Relaxed crystal structures

Ce2Be10C7 (I4/mmm), relaxed in PBE:
{"group": "I4/mmm", "cell": {"a": 3.106, "c": 33.312}, "sites": [["Ce", "4e", 0, 0, 0.1086], ["Be", "8g", 0, 0.5, 0.033], ["Be", "8g", 0, 0.5, 0.1844], ["Be", "4d", 0, 0.5, 0.25], ["C", "2a", 0, 0, 0], ["C", "4e", 0, 0, 0.4371], ["C", "4e", 0, 0, 0.3453], ["C", "4e", 0, 0, 0.2182]]}
